Relaxed point defects in SnNb8O21 (P2/c)

Each is one defect in a periodic cell, named by the atoms that it adds and removes. Nearby atoms may have rearranged, and its site needn't be the most stable one. Unless it was free, the lattice is the bulk crystal's, which may come from another functional.

One Sn vacancy (Nb64O168Sn7, charge -1, atomic moments summing to 0.8 μB), loosely relaxed in r2SCAN:
239
Lattice="-0.3398 0 11.1555 -0.1699 -9.7872 5.5777 27.1644 0 -0.1131" pbc="T T T"
O 14.836 -0.459 0.336
Nb 16.414 -1.146 0.926
O 4.826 -0.276 1.222
O 22.251 -0.275 1.453
Nb 10.667 -1.146 1.749
O 3.592 -2.807 1.771
O 8.702 -2.102 1.868
O 25.761 -2.167 2.099
O 20.884 -2.908 2.264
O 12.244 -0.454 2.329
O 15.895 -2.232 2.376
O 24.525 -4.53 2.647
Nb 4.385 -1.265 2.69
Nb 22.592 -3.622 2.772
O 2.464 -0.358 2.816
O 19.539 -5.166 3.073
O 11.021 -2.718 3.07
O 19.544 -0.271 3.073
O 14.686 -4.52 3.207
O 6.094 -1.989 3.202
O 1.229 -2.72 3.363
Nb 25.317 -6.072 3.562
O 9.726 -5.252 3.589
O 18.272 -2.784 3.598
Nb 25.318 -1.18 3.566
O 9.725 -0.346 3.579
Nb 7.819 -6.162 3.727
Nb 16.347 -3.705 3.7
O 23.397 -2.082 3.691
Nb 7.816 -1.271 3.709
O 4.74 -4.614 4.012
Sn 13.404 -1.078 4.018
O 27.034 -5.351 4.071
Sn 13.448 -6.036 4.15
O 22.163 -4.616 4.241
O -0.13 -0.459 4.184
Nb 19.073 -6.15 4.528
Nb 10.537 -3.717 4.537
Nb 19.068 -1.257 4.529
O 8.591 -7.687 4.644
O 3.504 -6.977 4.56
O 3.504 -2.085 4.562
Nb 1.586 -6.068 4.689
O 17.172 -5.229 4.664
O 8.616 -2.793 4.652
Nb 1.588 -1.177 4.692
O 17.19 -0.339 4.691
O 25.678 -7.616 4.886
O 25.677 -2.724 4.886
O 20.795 -6.879 5.052
O 12.208 -4.504 5.052
O 20.795 -1.983 5.053
O 15.857 -7.557 5.172
O 7.363 -5.162 5.181
O 15.844 -2.684 5.169
O 7.372 -0.269 5.166
O 24.439 -5.255 5.437
O 24.44 -0.361 5.436
Nb 4.306 -8.517 5.479
Nb 4.308 -3.624 5.482
O 2.381 -9.422 5.605
Nb 22.504 -6.162 5.558
O 2.379 -4.529 5.605
Nb 22.503 -1.269 5.558
O 10.976 -7.071 5.842
O 19.446 -9.516 5.871
O 19.461 -4.62 5.858
O 10.966 -2.216 5.87
O 6.011 -7.793 5.997
O 14.606 -5.265 6.012
O 6.016 -2.9 5.993
O 14.6 -0.413 6.033
O 1.143 -7.06 6.154
O 1.143 -2.168 6.155
Nb 25.23 -3.716 6.35
O 9.65 -9.416 6.353
Nb 25.232 -8.604 6.351
O 18.193 -6.991 6.398
O 9.642 -4.55 6.384
O 18.204 -2.105 6.394
Nb 7.736 -8.512 6.501
O 23.316 -7.699 6.479
Nb 16.266 -6.079 6.514
Nb 7.735 -3.626 6.514
O 23.315 -2.806 6.479
Nb 16.269 -1.171 6.495
O 4.657 -5.169 6.801
O 4.656 -0.275 6.801
O 26.949 -9.324 6.858
O 26.949 -4.431 6.858
Sn 13.371 -3.776 6.921
O 22.08 -5.169 7.029
O 22.081 -0.274 7.029
Nb 19.004 -8.514 7.329
Nb 10.475 -6.081 7.317
Nb 19.006 -3.628 7.316
Nb 10.473 -1.171 7.335
O 3.422 -7.7 7.352
O 8.547 -6.99 7.431
O 17.098 -4.548 7.446
O 3.422 -2.807 7.352
O 8.537 -2.105 7.435
O 17.085 -9.414 7.476
Nb 1.5 -8.602 7.478
Nb 1.502 -3.714 7.479
O 25.593 -7.061 7.676
O 25.594 -2.169 7.675
O 20.728 -7.794 7.834
O 12.136 -5.268 7.822
O 20.725 -2.901 7.838
O 12.142 -0.409 7.8
O 7.288 -9.516 7.957
O 15.763 -7.068 7.991
O 7.278 -4.62 7.971
O 15.774 -2.218 7.961
O 24.356 -9.424 8.225
O 24.358 -4.531 8.225
Nb 4.229 -6.163 8.271
Nb 22.432 -3.623 8.35
Nb 4.229 -1.27 8.271
Nb 22.435 -8.515 8.352
O 2.297 -5.253 8.394
O 2.297 -0.358 8.394
O 19.378 -5.162 8.65
O 10.879 -7.557 8.659
O 10.896 -2.683 8.662
O 19.369 -0.269 8.664
O 5.94 -6.877 8.777
O 14.527 -4.506 8.779
O 5.939 -1.983 8.775
O 14.577 -9.467 8.904
O 1.059 -7.615 8.943
O 1.06 -2.722 8.943
Nb 25.154 -6.071 9.142
Nb 25.152 -1.18 9.139
O 9.548 -0.341 9.138
O 18.145 -7.688 9.186
O 9.567 -5.231 9.166
O 18.121 -2.795 9.178
Nb 16.151 -8.617 9.259
O 23.233 -6.976 9.27
Nb 7.663 -6.148 9.3
Nb 16.199 -3.717 9.292
O 23.233 -2.083 9.268
Nb 7.666 -1.255 9.299
O 4.571 -9.509 9.59
O 4.573 -4.616 9.59
Sn 13.289 -6.035 9.687
O 21.995 -9.508 9.818
O -0.294 -5.351 9.76
O 21.997 -4.614 9.818
Sn 13.335 -1.071 9.798
O -0.295 -0.459 9.76
Nb 10.378 -8.613 10.097
O 3.338 -6.979 10.138
Nb 18.917 -6.165 10.101
Nb 10.389 -3.705 10.13
O 3.34 -2.084 10.138
Nb 18.92 -1.273 10.119
O 8.459 -7.687 10.221
O 17.012 -5.252 10.24
O 8.464 -2.784 10.232
O 17.012 -0.344 10.249
Nb 1.423 -6.068 10.269
Nb 1.422 -1.177 10.266
O 25.509 -7.615 10.465
O 25.508 -2.721 10.466
O 12.038 -9.411 10.605
O 20.641 -6.883 10.629
O 12.053 -4.515 10.624
O 20.64 -1.991 10.628
O 15.679 -7.568 10.756
O 7.201 -5.166 10.756
O 15.717 -2.721 10.76
O 7.195 -0.271 10.755
O 24.274 -5.253 11.014
O 24.273 -0.361 11.015
Nb 4.14 -8.52 11.06
Nb 22.343 -6.158 11.139
Nb 4.148 -3.623 11.06
Nb 22.348 -1.263 11.14
O 2.209 -9.423 11.182
O 2.212 -4.528 11.183
O 10.806 -7.113 11.441
O 19.289 -4.621 11.44
O 19.297 -9.515 11.452
O 10.843 -2.23 11.452
O 5.85 -7.797 11.563
O 14.45 -5.264 11.589
O 5.856 -2.907 11.565
O 0.975 -7.061 11.731
O 0.975 -2.167 11.731
O 9.483 -9.441 11.942
Nb 25.061 -8.608 11.928
Nb 25.062 -3.713 11.931
O 18.037 -6.995 11.977
O 9.477 -4.557 11.954
O 18.035 -2.102 11.962
Nb 7.57 -8.524 12.081
O 23.147 -7.699 12.059
Nb 16.107 -6.095 12.076
Nb 7.582 -3.624 12.098
O 23.145 -2.805 12.059
O 26.779 -9.325 12.436
O 4.486 -5.168 12.377
O 26.779 -4.432 12.436
Sn 13.202 -8.681 12.489
Sn 13.202 -3.796 12.498
O 21.911 -5.168 12.608
Nb 18.832 -8.527 12.905
O 3.251 -7.701 12.927
Nb 10.296 -6.096 12.911
Nb 18.819 -3.626 12.887
O 16.916 -9.439 13.044
O 8.362 -6.994 13.008
O 16.922 -4.555 13.031
Nb 1.331 -8.606 13.056
Nb 1.331 -3.71 13.054
O 25.421 -7.062 13.254
O 20.55 -7.797 13.424
O 11.949 -5.264 13.4
O 7.1 -9.516 13.533
O 15.595 -7.11 13.545
O 7.107 -4.622 13.544
O 24.188 -9.425 13.804
Nb 4.051 -6.16 13.846
Nb 22.26 -8.518 13.927
O 2.123 -5.251 13.972
O 10.716 -7.567 14.232
O 14.357 -9.407 14.371
O 5.754 -6.881 14.356
O 0.889 -7.614 14.52
O 17.937 -7.688 14.765
O 23.059 -6.977 14.847
Nb 16.019 -8.611 14.888
O 4.402 -9.509 15.168
O 21.825 -9.509 15.397
Nb 10.243 -8.619 15.726
O 11.817 -9.47 16.077

One interstitial O atom (Nb64O169Sn8, charge -2), loosely relaxed in r2SCAN:
241
Lattice="-0.3398 0 11.1555 -0.1699 -9.7872 5.5777 27.1644 0 -0.1131" pbc="T T T"
O 14.4 -1.002 0.577
Nb 16.372 -1.083 0.767
O 4.827 -0.274 1.222
O 22.262 -0.284 1.467
O 3.596 -2.807 1.773
Nb 10.653 -1.168 1.751
O 8.704 -2.097 1.854
O 25.771 -2.172 2.108
O 20.888 -2.92 2.267
O 12.255 -0.355 2.27
O 16.001 -2.191 2.357
O 24.529 -4.537 2.657
Nb 4.395 -1.266 2.693
Nb 22.587 -3.625 2.776
O 2.465 -0.358 2.818
O 19.57 -5.19 3.048
O 11.055 -2.678 3.073
O 19.667 -0.244 3.136
O 6.102 -1.982 3.196
O 14.746 -4.52 3.253
O 1.233 -2.722 3.368
Nb 25.31 -6.075 3.575
O 9.732 -5.243 3.572
O 18.338 -2.752 3.585
Nb 25.315 -1.18 3.567
O 9.724 -0.34 3.576
Nb 7.826 -6.159 3.71
Nb 16.372 -3.585 3.668
O 23.401 -2.086 3.699
Nb 7.83 -1.259 3.717
O 4.741 -4.614 4.012
Sn 13.479 -1.1 4.112
Sn 13.577 -6.026 4.238
O -0.13 -5.355 4.19
O -0.126 -0.461 4.188
O 22.17 -4.619 4.251
Nb 19.051 -6.113 4.518
Nb 10.563 -3.718 4.536
Nb 19.103 -1.234 4.541
O 8.611 -7.683 4.637
O 3.507 -6.977 4.562
O 8.611 -2.79 4.64
O 3.509 -2.083 4.561
O 15.716 -6.929 4.737
Nb 1.587 -6.068 4.691
O 17.309 -5.054 4.712
Nb 1.588 -1.175 4.69
O 17.21 -0.318 4.727
O 25.677 -7.62 4.898
O 25.683 -2.728 4.892
O 20.786 -6.877 5.066
O 12.208 -4.459 5.054
O 20.812 -1.993 5.088
O 7.364 -5.162 5.163
O 15.837 -2.624 5.172
O 7.359 -0.264 5.165
O 24.443 -5.259 5.445
O 24.455 -0.366 5.449
Nb 4.312 -8.516 5.482
Nb 4.311 -3.623 5.482
O 2.38 -9.421 5.606
Nb 22.482 -6.172 5.56
O 2.379 -4.528 5.606
Nb 22.514 -1.264 5.566
O 15.708 -9.002 5.772
O 19.478 -9.559 5.868
O 10.989 -7.121 5.856
O 19.541 -4.654 5.902
O 10.936 -2.195 5.854
O 6.017 -7.793 5.989
O 6.017 -2.903 5.985
O 14.64 -0.345 6.026
O 14.574 -5.176 6.11
O 1.145 -7.06 6.156
O 1.146 -2.167 6.156
O 9.641 -9.439 6.35
O 18.135 -7.063 6.347
Nb 25.226 -8.609 6.361
Nb 16.262 -6.032 6.437
O 9.644 -4.553 6.359
Nb 25.227 -3.72 6.35
O 18.209 -2.118 6.403
Nb 7.744 -8.517 6.501
O 23.313 -7.705 6.488
Nb 7.743 -3.628 6.499
O 23.325 -2.806 6.49
Nb 16.289 -1.159 6.537
Sn 13.55 -8.803 6.762
O 4.656 -5.167 6.8
O 4.656 -0.273 6.799
O -0.214 -9.324 6.977
O 22.093 -5.17 7.041
O -0.213 -4.433 6.977
Sn 13.345 -3.701 6.982
O 22.087 -0.271 7.04
Nb 18.98 -8.565 7.303
Nb 10.483 -6.079 7.317
Nb 19.022 -3.636 7.317
Nb 10.458 -1.162 7.323
O 3.423 -7.699 7.352
O 8.536 -6.989 7.422
O 17.109 -4.542 7.449
O 3.423 -2.806 7.35
O 8.517 -2.097 7.425
Nb 1.5 -8.604 7.479
Nb 1.498 -3.711 7.478
O 17.236 -9.567 7.6
O 25.599 -7.064 7.685
O 25.602 -2.172 7.682
O 20.716 -7.802 7.839
O 12.109 -5.259 7.818
O 12.105 -0.363 7.761
O 15.811 -7.138 7.878
O 20.735 -2.898 7.862
O 7.28 -9.512 7.953
O 7.274 -4.621 7.951
O 15.766 -2.238 7.96
O 24.364 -9.428 8.233
O 24.368 -4.534 8.237
Nb 22.408 -8.513 8.349
Nb 4.225 -6.16 8.271
Nb 4.222 -1.267 8.269
O 2.295 -5.251 8.396
Nb 22.436 -3.632 8.357
O 2.295 -0.357 8.396
O 19.394 -5.189 8.649
O 14.596 -9.446 8.723
O 10.871 -7.553 8.656
O 10.871 -2.656 8.66
O 19.424 -0.296 8.673
O 5.932 -6.876 8.774
O 14.533 -4.531 8.823
O 5.926 -1.986 8.775
O 1.061 -7.614 8.945
O 1.063 -2.721 8.946
Nb 25.148 -6.081 9.149
O 9.557 -5.227 9.146
Nb 25.15 -1.183 9.142
O 9.539 -0.338 9.137
O 18.136 -7.687 9.181
O 18.159 -2.853 9.171
Nb 16.235 -8.612 9.251
O 23.234 -6.98 9.274
Nb 7.66 -6.151 9.291
Nb 16.214 -3.763 9.275
O 23.243 -2.09 9.279
Nb 7.652 -1.258 9.291
O 4.572 -9.506 9.588
O 4.573 -4.614 9.59
Sn 13.306 -6.045 9.732
Sn 13.257 -1.259 9.651
O 22.014 -9.51 9.833
O -0.297 -5.355 9.769
O 22.003 -4.622 9.828
O -0.293 -0.46 9.766
Nb 10.398 -8.607 10.118
O 3.338 -6.977 10.139
Nb 18.932 -6.165 10.112
Nb 10.388 -3.72 10.124
O 3.34 -2.083 10.14
Nb 18.945 -1.326 10.097
O 8.442 -7.677 10.214
O 17.026 -5.265 10.24
O 8.447 -2.779 10.22
O 17.09 -0.499 10.165
Nb 1.42 -6.067 10.269
Nb 1.42 -1.175 10.269
O 25.509 -7.619 10.48
O 25.516 -2.728 10.476
O 12.049 -9.385 10.578
O 20.65 -6.901 10.64
O 12.038 -4.511 10.578
O 15.677 -7.558 10.684
O 7.195 -5.157 10.743
O 15.735 -2.705 10.721
O 20.675 -2.04 10.66
O 7.186 -0.264 10.743
O 24.278 -5.26 11.025
O 24.285 -0.368 11.024
Nb 4.141 -8.517 11.059
Nb 22.346 -6.165 11.145
Nb 4.147 -3.621 11.061
Nb 22.352 -1.273 11.148
O 2.209 -9.421 11.184
O 2.212 -4.528 11.184
O 10.8 -7.099 11.436
O 19.297 -4.629 11.431
O 10.825 -2.212 11.444
O 19.283 -9.52 11.507
O 5.843 -7.789 11.561
O 14.455 -5.297 11.592
O 5.852 -2.902 11.564
O 0.976 -7.061 11.734
O 0.976 -2.167 11.735
O 9.466 -9.424 11.928
Nb 25.059 -8.611 11.943
O 9.476 -4.538 11.934
Nb 25.064 -3.716 11.938
O 18.033 -7.019 11.973
O 18.021 -2.125 11.954
Nb 7.57 -8.509 12.081
O 23.145 -7.704 12.074
Nb 16.11 -6.121 12.1
Nb 7.582 -3.622 12.084
O 23.158 -2.813 12.075
O 4.487 -5.167 12.379
O -0.383 -9.327 12.557
Sn 13.263 -8.629 12.564
O 21.915 -5.176 12.617
O -0.379 -4.436 12.558
Sn 13.257 -3.762 12.552
O 3.253 -7.699 12.929
Nb 10.321 -6.066 12.916
Nb 18.807 -3.622 12.877
Nb 18.786 -8.541 12.957
O 8.35 -6.986 13.005
O 16.942 -4.585 13.049
O 16.913 -9.464 13.136
Nb 1.331 -8.603 13.056
Nb 1.333 -3.71 13.056
O 25.422 -7.066 13.268
O 15.552 -7.229 13.443
O 11.942 -5.273 13.388
O 7.097 -9.511 13.527
O 20.525 -7.806 13.461
O 7.109 -4.617 13.534
O 24.19 -9.429 13.815
Nb 4.053 -6.16 13.848
Nb 22.237 -8.518 13.935
O 2.125 -5.252 13.974
O 10.699 -7.585 14.217
O 14.342 -9.421 14.417
O 5.758 -6.88 14.354
O 0.891 -7.614 14.522
O 17.888 -7.687 14.809
O 23.053 -6.982 14.857
Nb 15.959 -8.604 15.067
O 4.401 -9.506 15.167
O 21.832 -9.519 15.41
Nb 10.225 -8.615 15.692
O 11.846 -9.485 16.091

One interstitial O atom (Nb64O169Sn8, charge -1, atomic moments summing to 0.8 μB), loosely relaxed in r2SCAN:
241
Lattice="-0.3398 0 11.1555 -0.1699 -9.7872 5.5777 27.1644 0 -0.1131" pbc="T T T"
Nb 16.371 -1.117 0.792
O 4.832 -0.275 1.227
O 22.258 -0.278 1.465
Nb 10.634 -1.179 1.746
O 3.597 -2.808 1.778
O 8.713 -2.097 1.854
O 25.769 -2.169 2.107
O 20.886 -2.917 2.257
O 12.258 -0.31 2.252
O 16.007 -2.197 2.362
O 24.525 -4.533 2.656
Nb 4.394 -1.268 2.694
Nb 22.592 -3.621 2.777
O 2.468 -0.36 2.821
O 19.563 -5.185 3.048
O 11.074 -2.668 3.073
O 19.643 -0.234 3.133
O 6.106 -1.983 3.201
O 14.749 -4.537 3.268
O 1.235 -2.724 3.371
Nb 25.313 -6.071 3.576
O 9.741 -5.242 3.572
O 18.336 -2.756 3.585
Nb 25.316 -1.175 3.566
O 9.731 -0.34 3.579
Nb 7.829 -6.16 3.71
Nb 16.376 -3.608 3.688
O 23.401 -2.083 3.696
Nb 7.827 -1.259 3.722
O 4.746 -4.617 4.016
Sn 13.489 -1.089 4.124
O -0.128 -5.356 4.191
O 22.166 -4.614 4.249
O -0.124 -0.46 4.189
Sn 13.566 -6.021 4.253
Nb 19.059 -6.124 4.515
Nb 10.566 -3.717 4.53
Nb 19.108 -1.239 4.541
O 8.654 -7.68 4.647
O 3.511 -6.979 4.567
O 8.621 -2.79 4.641
O 3.512 -2.085 4.566
O 15.714 -6.949 4.747
Nb 1.589 -6.07 4.694
O 17.304 -5.06 4.711
Nb 1.589 -1.177 4.693
O 17.185 -0.314 4.694
O 25.673 -7.616 4.897
O 25.682 -2.723 4.891
O 20.786 -6.875 5.063
O 12.209 -4.462 5.052
O 20.812 -1.989 5.076
O 7.375 -5.168 5.166
O 15.834 -2.624 5.169
O 7.363 -0.265 5.173
O 24.44 -5.254 5.444
O 24.451 -0.362 5.448
Nb 4.312 -8.519 5.485
Nb 4.313 -3.624 5.484
O 2.385 -9.423 5.61
Nb 22.488 -6.166 5.562
O 2.383 -4.529 5.609
Nb 22.519 -1.258 5.568
O 15.551 -9.039 5.791
O 19.499 -9.549 5.868
O 11.028 -7.136 5.874
O 19.526 -4.651 5.9
O 10.95 -2.195 5.852
O 6.026 -7.796 5.99
O 6.026 -2.908 5.989
O 14.643 -0.332 5.994
O 14.575 -5.176 6.102
O 1.149 -7.062 6.159
O 1.149 -2.168 6.16
O 18.124 -7.061 6.337
O 9.653 -9.444 6.357
Nb 25.226 -8.606 6.361
Nb 16.268 -6.026 6.447
O 9.653 -4.556 6.356
Nb 25.229 -3.715 6.351
O 18.197 -2.109 6.393
Nb 7.745 -8.517 6.504
O 23.311 -7.7 6.487
Nb 7.748 -3.63 6.5
O 23.324 -2.801 6.489
Nb 16.288 -1.156 6.541
Sn 13.558 -9.039 6.71
O 4.66 -5.17 6.804
O 4.661 -0.276 6.804
O -0.214 -9.322 6.979
O 22.091 -5.166 7.039
O -0.213 -4.431 6.978
Sn 13.351 -3.701 6.985
O 22.081 -0.268 7.037
Nb 18.984 -8.562 7.298
Nb 10.491 -6.081 7.313
Nb 19.029 -3.625 7.315
Nb 10.456 -1.166 7.313
O 3.426 -7.701 7.356
O 8.546 -6.99 7.427
O 3.426 -2.808 7.354
O 8.529 -2.098 7.434
Nb 1.501 -8.606 7.481
O 17.104 -4.532 7.451
Nb 1.499 -3.712 7.48
O 17.222 -9.549 7.558
O 25.597 -7.061 7.684
O 25.6 -2.168 7.682
O 20.709 -7.795 7.845
O 12.119 -5.264 7.817
O 12.102 -0.352 7.772
O 15.78 -7.127 7.863
O 20.736 -2.891 7.852
O 7.288 -9.514 7.957
O 7.283 -4.623 7.953
O 15.742 -2.23 7.951
O 24.36 -9.423 8.233
O 24.365 -4.53 8.237
Nb 4.223 -6.161 8.271
Nb 4.218 -1.267 8.27
Nb 22.408 -8.507 8.35
O 2.299 -5.253 8.399
Nb 22.44 -3.628 8.359
O 2.299 -0.359 8.399
O 14.563 -9.41 8.632
O 10.88 -7.549 8.662
O 19.38 -5.174 8.651
O 10.887 -2.655 8.66
O 19.408 -0.284 8.675
O 5.936 -6.876 8.781
O 14.528 -4.518 8.824
O 5.929 -1.987 8.786
O 1.064 -7.615 8.948
O 1.066 -2.722 8.948
Nb 25.148 -6.077 9.149
O 9.564 -5.226 9.145
Nb 25.15 -1.179 9.142
Nb 16.24 -8.605 9.247
O 18.1 -7.673 9.166
O 18.145 -2.824 9.161
O 9.569 -0.34 9.159
O 23.232 -6.975 9.272
Nb 7.659 -6.156 9.289
Nb 16.221 -3.768 9.267
O 23.241 -2.085 9.278
Nb 7.647 -1.263 9.291
O 4.575 -9.508 9.593
O 4.576 -4.615 9.595
Sn 13.255 -1.281 9.575
Sn 13.306 -6.036 9.737
O 22.009 -9.505 9.831
O -0.296 -5.355 9.77
O 21.997 -4.617 9.826
O -0.293 -0.459 9.769
Nb 10.396 -8.606 10.114
O 3.34 -6.978 10.143
Nb 18.934 -6.159 10.115
Nb 10.386 -3.723 10.114
O 3.341 -2.085 10.145
Nb 18.943 -1.31 10.105
O 8.448 -7.678 10.22
O 17.015 -5.265 10.238
O 8.455 -2.78 10.226
O 17.085 -0.43 10.22
Nb 1.42 -6.07 10.27
Nb 1.419 -1.177 10.273
O 25.507 -7.616 10.479
O 25.514 -2.724 10.474
O 12.052 -9.386 10.584
O 20.643 -6.896 10.633
O 12.038 -4.505 10.588
O 20.666 -2.028 10.649
O 15.665 -7.559 10.668
O 7.209 -5.157 10.746
O 15.765 -2.697 10.71
O 7.201 -0.26 10.745
O 24.273 -5.256 11.024
O 24.28 -0.364 11.024
Nb 4.139 -8.519 11.061
Nb 22.348 -6.16 11.146
Nb 4.141 -3.625 11.062
Nb 22.353 -1.267 11.149
O 2.214 -9.423 11.188
O 2.216 -4.53 11.188
O 10.807 -7.105 11.443
O 19.281 -4.627 11.427
O 10.825 -2.195 11.441
O 19.258 -9.521 11.5
O 5.846 -7.792 11.571
O 14.455 -5.293 11.591
O 5.854 -2.904 11.572
O 0.979 -7.062 11.737
O 0.978 -2.169 11.739
O 14.025 -1.145 11.73
O 9.471 -9.428 11.93
Nb 25.06 -8.606 11.944
O 9.49 -4.534 11.938
Nb 25.065 -3.712 11.938
O 18.023 -7.017 11.961
O 18.015 -2.116 11.956
Nb 7.569 -8.509 12.082
O 23.142 -7.7 12.072
Nb 16.108 -6.114 12.102
Nb 7.574 -3.625 12.081
O 23.155 -2.808 12.071
O 4.492 -5.17 12.384
Sn 13.252 -8.617 12.536
O -0.384 -9.325 12.559
O 21.911 -5.173 12.614
O -0.381 -4.435 12.559
Sn 13.239 -3.777 12.568
O 3.255 -7.701 12.934
Nb 10.317 -6.062 12.909
Nb 18.81 -3.618 12.882
Nb 18.784 -8.533 12.956
O 8.363 -6.99 13.01
O 16.935 -4.585 13.049
O 16.904 -9.464 13.136
Nb 1.332 -8.604 13.059
Nb 1.333 -3.713 13.059
O 25.419 -7.063 13.267
O 15.55 -7.232 13.439
O 11.948 -5.306 13.415
O 7.121 -9.514 13.538
O 20.519 -7.805 13.453
O 7.122 -4.622 13.539
O 24.184 -9.425 13.814
Nb 22.239 -8.513 13.936
Nb 4.054 -6.162 13.851
O 2.13 -5.254 13.977
O 10.702 -7.594 14.228
O 14.344 -9.425 14.39
O 5.768 -6.882 14.359
O 0.894 -7.616 14.526
O 17.875 -7.68 14.797
O 23.051 -6.977 14.855
Nb 15.936 -8.598 15.064
O 4.405 -9.508 15.171
O 21.829 -9.514 15.407
Nb 10.227 -8.615 15.688
O 11.925 -9.445 16.139
